Relaxed surfaces of Th5N4H8 (R-3m)

Miller indices refer to the conventional cell with roughly a = 4.0 Å, c = 50.0 Å. A slab's termination, or an adsorbate's site, needn't be the most stable one. Unless it was free, the lattice is the bulk crystal's, which may come from another functional.

A (0001) slab (8 H, 4 N and 5 Th atoms), relaxed in r2SCAN:
17
Lattice="3.9533 0 0 -1.9767 3.4237 0 0 0 30.9808" pbc="T T F"
H 0 0 7.875
Th 1.977 1.141 8.977
N 0 2.282 9.542
N 1.977 1.141 11.347
Th 0 2.282 11.925
H 0 0 13.138
H 0 2.282 14.395
H 1.977 1.141 14.543
Th 0 0 15.49
H 0 2.282 16.438
H 1.977 1.141 16.585
H 0 0 17.843
Th 1.977 1.141 19.056
N 0 2.282 19.633
N 1.977 1.141 21.439
Th 0 2.282 22.004
H 0 0 23.106
